Relaxed point defects in Na6SrBr8 (Fm-3m)

Each is one defect in a periodic cell, named by the atoms that it adds and removes. Nearby atoms may have rearranged, and its site needn't be the most stable one. Unless it was free, the lattice is the bulk crystal's, which may come from another functional.

Rb in place of one Sr atom (Br32Na24RbSr3, charge -1), relaxed in r2SCAN+rVV10:
60
Lattice="0 11.8884 0 -11.8884 0 0 0 0 11.8884" pbc="T T T"
Br -8.92 5.946 0
Sr -5.944 5.945 -0.001
Na -0.006 2.936 2.932
Na -2.952 5.943 2.949
Na -0.018 8.945 2.926
Na -8.962 11.878 2.941
Na -2.947 11.887 2.913
Br -5.949 -0.001 2.966
Br -8.908 2.98 2.98
Na -5.947 2.951 2.95
Br -2.986 2.983 2.974
Na -8.937 5.941 2.951
Br -5.945 5.944 2.993
Br -0.001 5.942 2.966
Br -8.912 8.901 2.98
Na -5.952 8.936 2.951
Br -2.992 8.903 2.974
Br -0.009 11.885 3.22
Br -8.924 0 5.942
Sr -5.944 0 5.939
Br -2.965 0 5.934
Na -8.938 2.95 5.939
Br -5.944 2.992 5.943
Na -2.951 2.951 5.934
Br 0.001 2.965 5.939
Br -8.897 5.944 5.944
Br -2.992 5.944 5.942
Sr 0 5.944 5.942
Na -8.938 8.937 5.941
Br -5.945 8.896 5.943
Na -2.952 8.937 5.933
Br -0.001 8.922 5.937
Br -11.882 0.001 8.656
Na -8.943 0.006 8.948
Br -5.94 0.001 8.916
Na -2.931 0.003 8.943
Na -11.877 2.939 8.944
Na -5.937 2.949 8.939
Br -8.899 2.986 8.9
Br -2.978 2.986 8.895
Br -11.887 5.944 8.916
Na -8.939 5.948 8.939
Br -5.943 5.945 8.894
Na -2.947 5.945 8.938
Br -8.904 8.908 8.901
Na -5.944 8.941 8.938
Br -2.984 8.906 8.894
Na 0 8.948 8.943
Rb -11.882 0.002 11.88
Br -8.665 0.003 11.887
Br -3.224 0.002 11.875
Na -8.946 2.944 11.881
Na -2.938 2.943 11.871
Br -5.941 2.97 11.887
Br -11.886 3.227 11.882
Br -2.968 5.947 11.885
Br -0.001 8.666 11.881
Br -5.944 8.921 11.886
Na -8.948 8.952 11.883
Na -2.942 8.954 11.869

Rb in place of one Sr atom (Br32Na24RbSr3, charge +1), loosely relaxed in r2SCAN+rVV10:
60
Lattice="0 11.8884 0 -11.8884 0 0 0 0 11.8884" pbc="T T T"
Br -9.406 0.702 0.019
Br -11.195 2.496 0.017
Br -5.857 3.022 0.002
Na -8.519 3.373 0.008
Br -8.87 6.035 0.002
Sr -5.855 6.038 0.001
Rb -0.508 11.378 0.002
Br -6.083 0.049 2.931
Br -2.874 2.948 2.907
Br -11.844 5.81 2.929
Br -2.979 8.917 2.912
Br -8.947 9.019 2.91
Na -3.045 11.882 2.949
Na -5.871 3.014 3.006
Br -8.841 3.052 2.989
Na -2.943 5.926 2.991
Na -8.878 6.022 3.007
Br -5.912 5.98 2.991
Na -0.02 8.853 2.954
Na -5.969 8.95 2.992
Na -9.055 0.081 3.136
Na -11.811 2.834 3.129
Br -0.048 11.846 3.147
Sr -5.973 0.034 5.942
Br -2.987 0 5.927
Br -11.822 2.92 5.95
Na -2.909 2.946 5.935
Br -5.871 3.037 5.946
Sr -11.857 5.919 5.943
Br -2.97 5.927 5.94
Br -8.853 6.02 5.947
Br -5.965 8.922 5.94
Na -2.972 8.925 5.922
Br -0.004 8.903 5.929
Na -8.943 8.986 5.94
Br -8.968 0.069 5.953
Na -8.828 3.061 5.952
Br -0.035 11.856 8.745
Na -9.047 0.081 8.773
Na -11.808 2.841 8.772
Na -3.01 0.002 8.891
Br -8.841 3.049 8.918
Na -5.868 3.014 8.886
Na -2.938 5.937 8.892
Na -8.878 6.022 8.886
Br -5.911 5.981 8.898
Br -2.974 8.92 8.946
Na -0.007 8.88 8.893
Na -5.959 8.953 8.891
Br -6.063 0.049 8.953
Br -2.87 2.957 8.97
Br -11.842 5.826 8.956
Br -8.937 9.021 8.973
Br -3.547 0.018 11.864
Na -3.073 2.887 11.88
Br -2.877 5.851 11.886
Br -11.87 8.352 11.867
Na -9.002 8.82 11.884
Na -3.053 8.837 11.872
Br -6.039 9.01 11.886

Rb in place of one Sr atom (Br32Na24RbSr3, atomic moments summing to 0.7 μB), relaxed in r2SCAN+rVV10:
60
Lattice="0 11.8884 0 -11.8884 0 0 0 0 11.8884" pbc="T T T"
Br -8.672 0 0
Sr -5.944 5.945 -0.001
Na -2.955 0.001 2.95
Na -0.002 2.951 2.949
Na -0.004 8.934 2.95
Br -5.948 -0.001 2.952
Br -8.918 2.971 2.966
Na -5.949 2.965 2.956
Br -2.974 2.97 2.965
Na -8.926 5.942 2.959
Br -5.946 5.944 2.991
Na -2.969 5.94 2.955
Br -0.002 5.941 2.952
Br -8.922 8.915 2.969
Na -5.956 8.922 2.956
Br -2.976 8.916 2.963
Na -8.939 11.887 2.952
Br -0.002 -0.001 3.21
Br -8.933 0.001 5.941
Sr -5.944 0 5.941
Br -2.955 0 5.943
Na -8.922 2.966 5.933
Br -5.944 2.992 5.938
Na -2.966 2.966 5.929
Br 0 2.954 5.94
Br -8.896 5.944 5.94
Br -2.992 5.945 5.936
Sr 0 5.944 5.942
Na -8.926 8.923 5.936
Br -5.946 8.897 5.937
Na -2.968 8.923 5.931
Br -0.002 8.934 5.944
Br -11.886 0 8.666
Na -8.938 0.001 8.941
Br -5.94 0.001 8.93
Na -2.947 0.002 8.935
Na -11.885 2.948 8.938
Br -8.914 2.973 8.913
Na -5.935 2.967 8.913
Br -2.966 2.974 8.907
Br -11.887 5.947 8.931
Br -5.944 5.945 8.895
Na -2.965 5.947 8.911
Na -8.921 5.951 8.917
Br -8.915 8.92 8.912
Na -5.943 8.923 8.911
Br -2.971 8.918 8.909
Na 0.001 8.94 8.937
Rb -11.885 0.002 11.88
Br -3.214 0.001 11.885
Na -8.938 2.951 11.886
Br -5.941 2.957 11.882
Na -2.949 2.952 11.88
Br 0 3.217 11.886
Br -8.932 5.947 11.884
Br -2.956 5.943 11.881
Br 0 8.675 11.886
Na -8.938 8.938 11.885
Br -5.947 8.933 11.881
Na -2.952 8.937 11.878

Rb in place of one Sr atom (Br32Na24RbSr3, charge +2, atomic moments summing to 0.7 μB), loosely relaxed in r2SCAN+rVV10:
60
Lattice="0 11.8884 0 -11.8884 0 0 0 0 11.8884" pbc="T T T"
Br -9.504 0.732 0.009
Br -11.165 2.396 0.007
Br -5.869 3.004 -0.001
Na -8.503 3.388 0.004
Br -8.891 6.023 -0.001
Rb -0.628 11.277 0.01
Br -6.073 0.058 2.92
Br -2.852 2.938 2.881
Br -11.835 5.821 2.918
Br -2.956 8.938 2.89
Br -8.954 9.04 2.887
Na -3.055 0.007 3.002
Br -8.856 3.036 2.958
Na -5.867 3.038 3.004
Na -2.944 5.926 2.99
Na -8.857 6.024 3.006
Br -5.905 5.989 2.985
Na 0.001 8.835 3.002
Na -5.967 8.95 2.991
Br -0.041 11.853 3.127
Na -9.036 0.079 3.164
Na -11.812 2.862 3.164
Sr -5.963 0.038 5.943
Br -8.975 0.075 5.947
Br -11.819 2.916 5.945
Na -2.911 2.945 5.93
Br -5.869 3.039 5.943
Na -8.823 3.074 5.948
Sr -11.853 5.93 5.943
Br -2.96 5.921 5.94
Br -8.852 6.025 5.943
Br -5.969 8.932 5.941
Na -2.998 8.894 5.932
Br -0.012 8.928 5.941
Na -8.943 8.984 5.935
Br -2.965 11.879 5.941
Na -9.049 0.078 8.731
Na -11.815 2.844 8.726
Br -0.046 11.847 8.781
Na -3.045 0.005 8.881
Br -8.858 3.033 8.938
Na -5.865 3.037 8.884
Na -2.943 5.937 8.889
Na -8.859 6.024 8.882
Br -5.907 5.987 8.898
Na -0.001 8.844 8.879
Na -5.958 8.948 8.89
Br -6.073 0.057 8.97
Br -2.854 2.945 8.982
Br -11.836 5.818 8.969
Br -2.959 8.935 8.972
Br -8.947 9.038 8.985
Br -3.615 0.021 11.876
Na -3.11 2.906 11.871
Br -2.87 5.843 11.883
Sr -5.86 6.034 11.886
Br -11.87 8.279 11.878
Na -8.985 8.78 11.879
Na -3.115 8.774 11.87
Br -6.049 9.024 11.883
